Relaxed structures from a DFT study of the reaction N-SiH2(NHtBu)* + NH3 → N-SiH2(NH2)* + tBuNH2 (co-reactant's ligand exchange; following N-H* + SiH2(NHtBu)2 → N-SiH2(NHtBu)* + tBuNH2; the grafted Si is bonded to one NH of the surface) on β-Si3N4(0001) with 6.0 NH2 and 6.0 NH per nm²

They can include metastable forms and reference structures, such as a clean host or a free molecule. Learned potentials proposed many of the starting structures, and made any amorphous part.

A slab (C4H59N71Si46), relaxed in r2SCAN+rVV10 with the first 60 atoms held:
180
Lattice="13.1581 0 0 -6.5791 11.3953 0 0 0 27.5" pbc="T T F"
H 10.907 0.976 6
H 6.859 1.361 6
H 1.971 1.461 6
H 4.328 4.775 6
H 0.28 5.159 6
H 8.55 5.26 6
H -2.251 8.573 6
H 6.859 8.958 6
H 1.971 9.058 6
H 4.546 1.866 6.36
H -0.657 2.727 6.36
H 9.268 3.005 6.359
H -2.033 5.664 6.36
H 5.922 6.525 6.36
H 2.69 6.803 6.359
H 4.546 9.463 6.36
H -0.657 10.323 6.36
H -3.89 10.602 6.359
N 8.772 0 7.197
Si 10.487 0.212 7.197
Si 7.731 1.378 7.197
Si 1.52 2.207 7.197
N -0.203 2.392 7.197
N 4.609 2.426 7.197
N 8.752 2.779 7.197
N 2.193 3.798 7.197
Si 3.908 4.011 7.197
Si 1.152 5.177 7.197
Si 8.099 6.006 7.197
N -1.97 6.225 7.197
N 6.376 6.19 7.197
N 2.173 6.577 7.197
N -4.386 7.597 7.197
Si -2.672 7.809 7.197
Si 7.731 8.975 7.197
Si 1.52 9.804 7.197
N -0.203 9.989 7.197
N 4.609 10.023 7.197
N -4.406 10.375 7.197
N 4.386 0 8.649
N 10.985 1.02 8.649
N 1.97 1.372 8.649
N 6.782 1.406 8.649
Si 5.059 1.591 8.649
Si -1.152 2.42 8.649
Si 9.251 3.586 8.649
N -2.193 3.798 8.649
N 4.406 4.818 8.649
N 0.203 5.205 8.649
N 8.549 5.171 8.649
Si -1.52 5.39 8.649
Si 5.427 6.218 8.649
Si 2.672 7.384 8.649
N 4.386 7.597 8.649
N -2.173 8.617 8.649
N 1.97 8.969 8.649
N 6.782 9.003 8.649
Si 5.059 9.188 8.649
Si -1.152 10.017 8.649
Si -3.908 11.183 8.649
N 8.771 0.001 10.135
Si 10.493 0.201 10.103
Si 7.736 1.391 10.106
Si 1.506 2.208 10.102
N -0.218 2.393 10.094
N 4.616 2.412 10.094
N 8.761 2.792 10.094
N 2.193 3.798 10.131
Si 3.914 3.998 10.102
Si 1.16 5.189 10.102
Si 8.086 6.007 10.102
N -1.961 6.214 10.094
N 6.36 6.188 10.095
N 2.182 6.591 10.095
N -4.387 7.597 10.13
Si -2.666 7.798 10.103
Si 7.737 8.987 10.102
Si 1.506 9.804 10.103
N -0.219 9.99 10.094
N 4.616 10.009 10.096
N -4.402 10.389 10.094
N 4.38 -0.001 11.644
N 10.995 1.002 11.558
N 1.945 1.375 11.558
N 6.792 1.426 11.563
Si 5.071 1.584 11.554
Si -1.161 2.411 11.555
Si 9.254 3.604 11.551
N -2.186 3.803 11.642
N 4.414 4.796 11.558
N 0.219 5.224 11.558
N 8.536 5.175 11.555
Si -1.5 5.39 11.556
Si 5.419 6.202 11.557
Si 2.669 7.4 11.557
N 4.387 7.592 11.649
N -2.171 8.601 11.557
N 1.951 8.973 11.56
N 6.793 9.016 11.557
Si 5.074 9.18 11.556
Si -1.168 10.007 11.552
Si -3.917 11.198 11.556
N -0.161 2.428 12.94
N 4.538 2.438 12.936
N 8.779 2.719 12.925
N 6.427 6.215 12.937
N -2.01 6.255 12.938
N 2.188 6.518 12.944
N -0.158 10.026 12.924
N 4.548 10.041 12.935
N -4.408 10.32 12.938
Si 10.475 0.226 13.018
Si 7.725 1.376 13.029
Si 1.533 2.209 13.021
Si 3.895 4.02 13.019
Si 1.144 5.162 13.022
Si 8.122 6.004 13.021
Si -2.674 7.828 13.026
Si 7.724 8.955 13.02
Si 1.533 9.816 13.019
N 8.771 0.007 13.185
N 2.19 3.798 13.185
N -4.382 7.595 13.184
H 4.091 1.807 13.602
H 9.519 2.704 13.623
H -0.496 3.111 13.619
H -2.413 5.623 13.628
H 2.963 6.437 13.603
H 6.085 6.888 13.623
H 4.154 9.41 13.63
H -3.648 10.274 13.616
H -0.548 10.603 13.663
N 10.957 1.089 14.447
N 2.096 1.374 14.425
H 5.989 2.073 14.381
N 4.342 4.922 14.423
N 0.143 5.098 14.43
N 8.674 5.168 14.432
H 1.801 7.972 14.352
N -2.258 8.722 14.441
N 6.72 8.887 14.426
N 2.006 8.966 14.447
H 11.949 1.291 14.491
N 6.757 1.413 14.464
H 1.79 0.421 14.56
H 8.326 4.232 14.592
H 5.324 5.12 14.554
H -0.508 5.858 14.568
H 6.058 9.637 14.564
H -1.3 8.933 14.691
H 10.671 0.568 15.27
H 7.343 1.705 15.251
H 2.049 1.905 15.284
H 3.914 4.602 15.281
H 0.647 4.893 15.282
H 8.62 5.721 15.277
H -2.787 8.457 15.26
H 7.207 8.663 15.282
H 0.079 11.091 15.654
H 9.713 2.407 15.901
Si 1.792 9.587 16.036
N 0.229 10.277 16.257
H 2.886 10.58 16.292
H -2.396 10.628 16.432
N 8.935 2.438 16.557
H 4.982 0.771 16.763
H 1.975 8.484 17.014
H 9.03 3.292 17.095
H 9.078 1.668 17.201
C -1.82 11.18 17.179
H -1.407 8.467 17.363
C -0.525 10.438 17.513
H 7.059 0.854 18.147
C -0.855 9.063 18.093
H -2.433 11.312 18.074
H 0.051 8.517 18.359
C 0.269 11.253 18.543
H 1.219 10.763 18.773
H -1.464 9.166 18.994
H -0.287 11.366 19.478

A slab (C4H59N71Si46), relaxed in r2SCAN+rVV10 with the first 60 atoms held:
180
Lattice="13.1581 0 0 -6.5791 11.3953 0 0 0 27.5" pbc="T T F"
H 10.907 0.976 6
H 6.859 1.361 6
H 1.971 1.461 6
H 4.328 4.775 6
H 0.28 5.159 6
H 8.55 5.26 6
H -2.251 8.573 6
H 6.859 8.958 6
H 1.971 9.058 6
H 4.546 1.866 6.36
H -0.657 2.727 6.36
H 9.268 3.005 6.359
H -2.033 5.664 6.36
H 5.922 6.525 6.36
H 2.69 6.803 6.359
H 4.546 9.463 6.36
H -0.657 10.323 6.36
H -3.89 10.602 6.359
N 8.772 0 7.197
Si 10.487 0.212 7.197
Si 7.731 1.378 7.197
Si 1.52 2.207 7.197
N -0.203 2.392 7.197
N 4.609 2.426 7.197
N 8.752 2.779 7.197
N 2.193 3.798 7.197
Si 3.908 4.011 7.197
Si 1.152 5.177 7.197
Si 8.099 6.006 7.197
N -1.97 6.225 7.197
N 6.376 6.19 7.197
N 2.173 6.577 7.197
N -4.386 7.597 7.197
Si -2.672 7.809 7.197
Si 7.731 8.975 7.197
Si 1.52 9.804 7.197
N -0.203 9.989 7.197
N 4.609 10.023 7.197
N -4.406 10.375 7.197
N 4.386 0 8.649
N 10.985 1.02 8.649
N 1.97 1.372 8.649
N 6.782 1.406 8.649
Si 5.059 1.591 8.649
Si -1.152 2.42 8.649
Si 9.251 3.586 8.649
N -2.193 3.798 8.649
N 4.406 4.818 8.649
N 0.203 5.205 8.649
N 8.549 5.171 8.649
Si -1.52 5.39 8.649
Si 5.427 6.218 8.649
Si 2.672 7.384 8.649
N 4.386 7.597 8.649
N -2.173 8.617 8.649
N 1.97 8.969 8.649
N 6.782 9.003 8.649
Si 5.059 9.188 8.649
Si -1.152 10.017 8.649
Si -3.908 11.183 8.649
N 8.771 -0.001 10.132
Si 10.492 0.201 10.105
Si 7.737 1.391 10.106
Si 1.505 2.208 10.102
N -0.219 2.391 10.095
N 4.618 2.412 10.096
N 8.76 2.792 10.093
N 2.193 3.799 10.132
Si 3.915 3.998 10.102
Si 1.159 5.189 10.102
Si 8.085 6.007 10.101
N -1.962 6.212 10.094
N 6.36 6.191 10.095
N 2.182 6.591 10.095
N -4.387 7.598 10.131
Si -2.666 7.797 10.1
Si 7.737 8.988 10.103
Si 1.507 9.804 10.103
N -0.219 9.988 10.093
N 4.616 10.009 10.096
N -4.399 10.39 10.095
Si -1.168 10.008 11.547
N 4.385 0.003 11.647
N 10.99 0.998 11.559
N 1.952 1.377 11.557
N 6.798 1.425 11.562
Si 5.081 1.589 11.558
Si -1.165 2.404 11.557
Si 9.247 3.603 11.553
N -2.192 3.797 11.645
N 4.413 4.799 11.557
N 0.216 5.224 11.558
N 8.533 5.178 11.555
Si -1.505 5.382 11.554
Si 5.417 6.207 11.556
Si 2.669 7.4 11.555
N -2.17 8.6 11.554
N 1.945 8.97 11.561
N 6.795 9.02 11.559
Si 5.074 9.187 11.559
Si -3.913 11.201 11.555
N 4.387 7.598 11.65
N -0.153 2.422 12.934
N 4.56 2.447 12.943
N 8.752 2.733 12.931
N -2.024 6.246 12.933
N 6.422 6.22 12.936
N 2.194 6.511 12.941
N -0.161 10.029 12.926
N 4.558 10.053 12.94
N -4.401 10.321 12.938
Si 10.476 0.236 13.035
Si 7.725 1.373 13.038
Si 1.537 2.209 13.02
Si 3.901 4.022 13.02
Si 1.145 5.156 13.02
Si 8.116 6.007 13.019
Si -2.688 7.819 13.01
Si 7.722 8.963 13.024
Si 1.534 9.818 13.02
N 8.77 0.003 13.186
N 2.196 3.797 13.185
N -4.389 7.599 13.187
H 4.118 1.817 13.611
H 9.503 2.698 13.619
H -0.505 3.079 13.629
H -2.44 5.613 13.616
H 2.981 6.41 13.585
H 6.079 6.892 13.622
H 4.195 9.42 13.648
H -3.654 10.295 13.63
H -0.537 10.671 13.617
H 1.845 7.933 14.296
N 10.915 1.143 14.426
N 2.099 1.377 14.429
N 4.336 4.935 14.422
N 0.145 5.102 14.428
N 8.67 5.176 14.431
N -2.198 8.7 14.426
N 1.973 8.935 14.434
N 6.725 8.899 14.434
N 6.826 1.39 14.492
H -0.524 5.849 14.545
H -1.191 8.784 14.498
H 1.767 0.433 14.57
H 11.892 1.335 14.589
H 5.99 1.942 14.59
H 8.326 4.236 14.574
H 5.316 5.129 14.569
H 6.081 9.661 14.591
H 6.917 0.636 15.166
H 10.42 0.933 15.283
H 2.032 1.918 15.281
H 3.887 4.634 15.276
H 0.649 4.925 15.286
H 8.588 5.718 15.281
H -2.58 8.308 15.278
H 7.22 8.66 15.283
H -0.271 9.895 15.9
H 8.338 2.24 15.974
Si 2.007 9.464 16.06
H 9.718 3.077 16.207
H 3.111 10.419 16.322
N 0.509 10.261 16.436
N 9.056 2.46 16.665
H 2.259 8.251 16.899
H 4.859 0.214 16.954
H 6.21 1.317 17.258
H 8.606 3.003 17.394
C 5.675 0.448 17.645
H -1.572 9.203 17.835
C 0.044 10.65 17.782
H 8.404 0.439 18.146
C -0.7 9.48 18.435
H -0.047 8.608 18.513
H 5.238 0.712 18.611
C 1.249 11.045 18.632
H 1.907 10.188 18.803
H -1.05 9.742 19.436
H 7.493 0.005 19.608

A slab (C4H59N71Si46), relaxed in r2SCAN+rVV10 with the first 60 atoms held:
180
Lattice="13.1581 0 0 -6.5791 11.3953 0 0 0 27.5" pbc="T T F"
H 10.907 0.976 6
H 6.859 1.361 6
H 1.971 1.461 6
H 4.328 4.775 6
H 0.28 5.159 6
H 8.55 5.26 6
H -2.251 8.573 6
H 6.859 8.958 6
H 1.971 9.058 6
H 4.546 1.866 6.36
H -0.657 2.727 6.36
H 9.268 3.005 6.359
H -2.033 5.664 6.36
H 5.922 6.525 6.36
H 2.69 6.803 6.359
H 4.546 9.463 6.36
H -0.657 10.323 6.36
H -3.89 10.602 6.359
N 8.772 0 7.197
Si 10.487 0.212 7.197
Si 7.731 1.378 7.197
Si 1.52 2.207 7.197
N -0.203 2.392 7.197
N 4.609 2.426 7.197
N 8.752 2.779 7.197
N 2.193 3.798 7.197
Si 3.908 4.011 7.197
Si 1.152 5.177 7.197
Si 8.099 6.006 7.197
N -1.97 6.225 7.197
N 6.376 6.19 7.197
N 2.173 6.577 7.197
N -4.386 7.597 7.197
Si -2.672 7.809 7.197
Si 7.731 8.975 7.197
Si 1.52 9.804 7.197
N -0.203 9.989 7.197
N 4.609 10.023 7.197
N -4.406 10.375 7.197
N 4.386 0 8.649
N 10.985 1.02 8.649
N 1.97 1.372 8.649
N 6.782 1.406 8.649
Si 5.059 1.591 8.649
Si -1.152 2.42 8.649
Si 9.251 3.586 8.649
N -2.193 3.798 8.649
N 4.406 4.818 8.649
N 0.203 5.205 8.649
N 8.549 5.171 8.649
Si -1.52 5.39 8.649
Si 5.427 6.218 8.649
Si 2.672 7.384 8.649
N 4.386 7.597 8.649
N -2.173 8.617 8.649
N 1.97 8.969 8.649
N 6.782 9.003 8.649
Si 5.059 9.188 8.649
Si -1.152 10.017 8.649
Si -3.908 11.183 8.649
N 8.77 -0.001 10.131
Si 10.49 0.199 10.1
Si 7.737 1.391 10.102
Si 1.51 2.211 10.101
N -0.217 2.392 10.095
N 4.616 2.413 10.094
N 8.761 2.792 10.096
N 2.193 3.801 10.126
Si 3.914 4 10.104
Si 1.159 5.189 10.104
Si 8.085 6.007 10.102
N -1.961 6.211 10.097
N 6.36 6.19 10.095
N 2.18 6.592 10.095
N -4.386 7.598 10.13
Si -2.665 7.797 10.103
Si 7.738 8.988 10.103
Si 1.505 9.803 10.102
N -0.219 9.988 10.093
N 4.616 10.009 10.096
N -4.4 10.39 10.096
Si -1.165 2.405 11.548
N 4.383 0.002 11.647
N 10.981 1.004 11.554
N 1.955 1.381 11.555
N 6.794 1.422 11.556
Si 5.072 1.59 11.556
Si 9.248 3.605 11.556
N 4.411 4.798 11.558
N 0.22 5.22 11.562
N 8.536 5.178 11.555
Si -1.498 5.388 11.56
Si 5.416 6.201 11.558
Si 2.67 7.4 11.554
N 4.388 7.596 11.65
N -2.169 8.601 11.556
N 1.952 8.974 11.56
N 6.795 9.019 11.557
Si 5.076 9.182 11.556
Si -1.167 10.008 11.551
Si -3.915 11.202 11.557
N -2.189 3.798 11.656
N -0.152 2.391 12.926
N 4.569 2.454 12.939
N 8.755 2.728 12.938
N 6.427 6.217 12.934
N -2.02 6.254 12.941
N 2.183 6.524 12.941
N -0.158 10.029 12.926
N 4.559 10.051 12.937
N -4.414 10.332 12.942
Si 10.476 0.229 13.019
Si 7.72 1.37 13.018
Si 1.547 2.208 13.023
Si 3.904 4.029 13.035
Si 1.156 5.16 13.03
Si 8.12 6.013 13.017
Si -2.68 7.832 13.024
Si 7.721 8.964 13.022
Si 1.534 9.817 13.018
N 8.771 0.008 13.188
N 2.193 3.795 13.168
N -4.385 7.604 13.182
H 4.17 1.821 13.631
H 9.504 2.697 13.629
H -2.461 5.627 13.614
H 2.961 6.435 13.598
H 6.073 6.872 13.629
H 4.182 9.419 13.639
H -3.663 10.302 13.63
H -0.524 10.687 13.61
H -0.604 2.883 13.686
H 1.805 7.953 14.316
N 10.933 1.115 14.439
N 6.733 1.313 14.443
N 2.092 1.405 14.446
N 4.326 4.926 14.431
N 8.686 5.182 14.426
N -2.244 8.725 14.437
N 1.998 8.948 14.436
N 6.723 8.891 14.432
N 0.274 5.263 14.514
H -0.514 5.9 14.5
H 11.927 1.165 14.62
H 6.079 2.076 14.561
H 8.352 4.239 14.566
H 5.297 5.133 14.604
H 6.074 9.646 14.594
H 1.788 0.467 14.652
H -1.264 8.851 14.652
H 0.005 4.406 14.974
H 10.453 0.765 15.26
H 7.283 1.182 15.284
H 2.193 1.98 15.27
H 3.799 4.754 15.284
H 8.619 5.723 15.277
H -2.742 8.435 15.268
H 7.211 8.637 15.28
H -0.127 10.51 15.734
Si 1.928 9.479 16.06
H 1.707 5.368 16.177
H 2.944 10.562 16.266
N 0.329 9.983 16.473
N 2.415 5.116 16.869
H 2.325 8.36 16.952
H -2.195 10.625 16.965
H 6.082 1.087 17.267
H 2.763 5.986 17.255
H 1.933 4.642 17.624
H -1.883 9.036 17.68
C -1.704 10.107 17.794
C -0.201 10.393 17.782
C 6.61 0.496 18.019
H 7.675 0.732 17.962
H 0.36 8.517 18.71
H -2.161 10.443 18.728
C 0.482 9.588 18.883
H 1.552 9.807 18.933
H 6.243 0.802 19.002
H 0.045 9.837 19.851

A slab (C4H59N71Si46), relaxed in r2SCAN+rVV10 with the first 60 atoms held:
180
Lattice="13.1581 0 0 -6.5791 11.3953 0 0 0 27.5" pbc="T T F"
H 10.907 0.976 6
H 6.859 1.361 6
H 1.971 1.461 6
H 4.328 4.775 6
H 0.28 5.159 6
H 8.55 5.26 6
H -2.251 8.573 6
H 6.859 8.958 6
H 1.971 9.058 6
H 4.546 1.866 6.36
H -0.657 2.727 6.36
H 9.268 3.005 6.359
H -2.033 5.664 6.36
H 5.922 6.525 6.36
H 2.69 6.803 6.359
H 4.546 9.463 6.36
H -0.657 10.323 6.36
H -3.89 10.602 6.359
N 8.772 0 7.197
Si 10.487 0.212 7.197
Si 7.731 1.378 7.197
Si 1.52 2.207 7.197
N -0.203 2.392 7.197
N 4.609 2.426 7.197
N 8.752 2.779 7.197
N 2.193 3.798 7.197
Si 3.908 4.011 7.197
Si 1.152 5.177 7.197
Si 8.099 6.006 7.197
N -1.97 6.225 7.197
N 6.376 6.19 7.197
N 2.173 6.577 7.197
N -4.386 7.597 7.197
Si -2.672 7.809 7.197
Si 7.731 8.975 7.197
Si 1.52 9.804 7.197
N -0.203 9.989 7.197
N 4.609 10.023 7.197
N -4.406 10.375 7.197
N 4.386 0 8.649
N 10.985 1.02 8.649
N 1.97 1.372 8.649
N 6.782 1.406 8.649
Si 5.059 1.591 8.649
Si -1.152 2.42 8.649
Si 9.251 3.586 8.649
N -2.193 3.798 8.649
N 4.406 4.818 8.649
N 0.203 5.205 8.649
N 8.549 5.171 8.649
Si -1.52 5.39 8.649
Si 5.427 6.218 8.649
Si 2.672 7.384 8.649
N 4.386 7.597 8.649
N -2.173 8.617 8.649
N 1.97 8.969 8.649
N 6.782 9.003 8.649
Si 5.059 9.188 8.649
Si -1.152 10.017 8.649
Si -3.908 11.183 8.649
Si 10.492 0.201 10.103
Si 7.738 1.39 10.104
Si 1.505 2.207 10.103
N -0.22 2.392 10.096
N 4.618 2.414 10.095
N 8.761 2.791 10.094
N 2.192 3.798 10.133
Si 3.914 3.998 10.102
Si 1.158 5.188 10.101
Si 8.086 6.007 10.101
N -1.963 6.212 10.094
N 6.36 6.191 10.095
N 2.182 6.59 10.094
N -4.386 7.598 10.13
Si -2.665 7.798 10.102
Si 7.738 8.988 10.103
Si 1.505 9.804 10.102
N -0.219 9.988 10.093
N 4.616 10.01 10.096
N -4.398 10.39 10.096
N 2.192 11.393 10.131
N 4.386 0.004 11.647
N 10.988 1.002 11.558
N 1.951 1.376 11.559
N 6.799 1.423 11.557
Si 5.081 1.59 11.558
Si -1.165 2.407 11.557
Si 9.243 3.6 11.557
N 10.963 3.797 11.648
N 4.409 4.803 11.556
N 0.213 5.224 11.556
N 8.531 5.174 11.555
Si -1.509 5.384 11.554
Si 5.417 6.206 11.556
Si 2.671 7.399 11.552
N -2.167 8.6 11.556
N 1.946 8.968 11.559
N 6.795 9.019 11.559
Si 5.077 9.187 11.558
Si -1.166 10.009 11.551
Si -3.911 11.199 11.559
N 4.388 7.599 11.65
N -0.156 2.423 12.937
N 4.566 2.457 12.938
N 8.744 2.733 12.941
N -2.03 6.245 12.933
N 6.42 6.215 12.94
N 2.195 6.51 12.938
N -0.16 10.036 12.931
N 4.559 10.054 12.939
N -4.399 10.32 12.941
Si 10.474 0.235 13.026
Si 7.718 1.371 13.034
Si 1.537 2.207 13.023
Si 3.898 4.023 13.018
Si 1.145 5.156 13.015
Si 8.115 6.006 13.016
Si -2.687 7.825 13.019
Si 7.725 8.961 13.022
Si 1.534 9.818 13.015
N 8.77 0.003 13.186
N 2.192 3.798 13.186
N 8.768 7.595 13.174
H 4.169 1.824 13.63
H 9.489 2.701 13.636
H -0.506 3.082 13.63
H -2.464 5.609 13.602
H 2.987 6.399 13.576
H 6.084 6.897 13.62
H 4.192 9.42 13.643
H -3.651 10.279 13.633
H -0.496 10.741 13.587
H 1.873 7.924 14.267
N 10.912 1.139 14.429
N 6.738 1.29 14.435
N 2.098 1.379 14.432
N 4.324 4.944 14.419
N 0.136 5.122 14.423
N 8.672 5.183 14.438
N -2.211 8.704 14.431
H -1.214 8.887 14.433
N 1.995 8.926 14.421
N 6.728 8.891 14.435
H -0.52 5.888 14.498
H 1.786 0.429 14.572
H 11.893 1.326 14.574
H 8.32 4.247 14.587
H 5.301 5.151 14.566
H 6.088 9.656 14.591
H 6.059 1.998 14.654
H 7.07 0.765 15.234
H 10.468 0.808 15.276
H 2.032 1.918 15.284
H 3.871 4.652 15.274
H 0.648 4.989 15.285
H 8.575 5.75 15.271
H -2.477 8.21 15.281
H 7.24 8.667 15.278
H -0.206 9.941 15.883
H -2.412 5.633 16.035
Si 2.053 9.423 16.05
H 3.169 10.373 16.314
N 0.571 10.211 16.475
N -2.31 6.385 16.711
H -1.314 6.515 16.853
H 2.338 8.205 16.873
H -1.768 11.33 17.039
H 6.06 1.159 17.308
H -2.676 6.035 17.589
C 5.617 0.246 17.71
C 0.091 10.54 17.826
H -1.379 8.947 17.892
H 8.317 0.505 18.185
C -0.534 9.304 18.486
H 0.201 8.499 18.559
H 5.182 0.473 18.686
C 1.269 11.037 18.661
H 2.026 10.258 18.785
H -0.897 9.531 19.492
H 0.928 11.33 19.655

A slab (H48N70Si46), relaxed in r2SCAN+rVV10 with the first 60 atoms held:
164
Lattice="13.1581 0 0 -6.5791 11.3953 0 0 0 27.5" pbc="T T F"
H 10.907 0.976 6
H 6.859 1.361 6
H 1.971 1.461 6
H 4.328 4.775 6
H 0.28 5.159 6
H 8.55 5.26 6
H -2.251 8.573 6
H 6.859 8.958 6
H 1.971 9.058 6
H 4.546 1.866 6.36
H -0.657 2.727 6.36
H 9.268 3.005 6.359
H -2.033 5.664 6.36
H 5.922 6.525 6.36
H 2.69 6.803 6.359
H 4.546 9.463 6.36
H -0.657 10.323 6.36
H -3.89 10.602 6.359
N 8.772 0 7.197
Si 10.487 0.212 7.197
Si 7.731 1.378 7.197
Si 1.52 2.207 7.197
N -0.203 2.392 7.197
N 4.609 2.426 7.197
N 8.752 2.779 7.197
N 2.193 3.798 7.197
Si 3.908 4.011 7.197
Si 1.152 5.177 7.197
Si 8.099 6.006 7.197
N -1.97 6.225 7.197
N 6.376 6.19 7.197
N 2.173 6.577 7.197
N -4.386 7.597 7.197
Si -2.672 7.809 7.197
Si 7.731 8.975 7.197
Si 1.52 9.804 7.197
N -0.203 9.989 7.197
N 4.609 10.023 7.197
N -4.406 10.375 7.197
N 4.386 0 8.649
N 10.985 1.02 8.649
N 1.97 1.372 8.649
N 6.782 1.406 8.649
Si 5.059 1.591 8.649
Si -1.152 2.42 8.649
Si 9.251 3.586 8.649
N -2.193 3.798 8.649
N 4.406 4.818 8.649
N 0.203 5.205 8.649
N 8.549 5.171 8.649
Si -1.52 5.39 8.649
Si 5.427 6.218 8.649
Si 2.672 7.384 8.649
N 4.386 7.597 8.649
N -2.173 8.617 8.649
N 1.97 8.969 8.649
N 6.782 9.003 8.649
Si 5.059 9.188 8.649
Si -1.152 10.017 8.649
Si -3.908 11.183 8.649
Si 10.492 0.202 10.103
Si 7.738 1.39 10.104
Si 1.505 2.208 10.102
N -0.219 2.393 10.094
N 4.619 2.413 10.096
N 8.76 2.792 10.095
N 2.193 3.799 10.133
Si 3.915 3.998 10.102
Si 1.159 5.188 10.102
Si 8.086 6.005 10.103
N -1.962 6.212 10.094
N 6.36 6.19 10.095
N 2.182 6.59 10.094
N -4.386 7.596 10.132
Si -2.665 7.798 10.102
Si 7.738 8.986 10.101
Si 1.505 9.803 10.103
N -0.219 9.988 10.094
N 4.616 10.01 10.095
N -4.4 10.389 10.095
N 2.193 11.394 10.133
N 4.384 0.002 11.645
N 10.989 1.005 11.556
N 1.95 1.376 11.556
N 6.798 1.42 11.559
Si 5.079 1.587 11.558
Si -1.164 2.41 11.555
Si 9.245 3.6 11.56
N -2.194 3.8 11.648
N 4.412 4.801 11.557
N 0.215 5.222 11.556
N 8.529 5.174 11.559
Si -1.506 5.386 11.556
Si 5.417 6.206 11.556
Si 2.669 7.399 11.553
N 4.387 7.596 11.65
N -2.169 8.601 11.556
N 1.947 8.969 11.56
N 6.794 9.014 11.556
Si 5.074 9.184 11.554
Si -1.165 10.008 11.554
Si -3.912 11.2 11.555
N -0.155 2.431 12.934
N 4.567 2.452 12.94
N 8.756 2.721 12.941
N 6.423 6.222 12.938
N -2.02 6.253 12.937
N 2.189 6.509 12.936
N -0.16 10.029 12.93
N 4.562 10.053 12.93
N -4.403 10.322 12.937
Si 10.48 0.234 13.025
Si 7.724 1.361 13.028
Si 1.538 2.208 13.02
Si 3.9 4.021 13.018
Si 1.144 5.154 13.018
Si 8.118 6.007 13.023
Si -2.682 7.826 13.021
Si 7.724 8.961 13.016
Si 1.531 9.813 13.021
N 2.196 3.796 13.184
N -4.388 7.599 13.188
N 2.196 11.391 13.19
H 4.16 1.819 13.627
H 9.507 2.675 13.63
H -0.495 3.106 13.618
H -2.432 5.62 13.621
H 2.97 6.419 13.589
H 6.076 6.888 13.626
H -3.645 10.276 13.618
H -0.503 10.699 13.617
H 4.22 9.428 13.653
H 1.76 7.924 14.289
N 10.928 1.131 14.43
N 6.726 1.285 14.432
N 2.096 1.376 14.427
N 4.338 4.933 14.424
N 0.145 5.099 14.425
N 8.677 5.176 14.428
N -2.237 8.728 14.427
N 1.966 8.914 14.429
N 6.723 8.923 14.438
H 11.912 1.356 14.499
H 1.787 0.424 14.559
H 6.072 2.034 14.599
H 8.378 4.221 14.565
H 5.322 5.119 14.56
H -0.521 5.849 14.551
H -1.256 8.932 14.557
H 6.123 9.729 14.565
H 10.622 0.653 15.27
H 7.204 1 15.275
H 2.025 1.91 15.283
H 3.905 4.606 15.277
H 0.643 4.905 15.283
H 8.632 5.708 15.286
H -2.659 8.4 15.284
H 7.265 8.752 15.277
Si 2.229 9.375 16.046
H 4.566 8.973 16.063
N 3.906 9.695 16.325
H 1.542 10.636 16.441
H 1.685 8.274 16.895
H 4.175 10.093 17.214
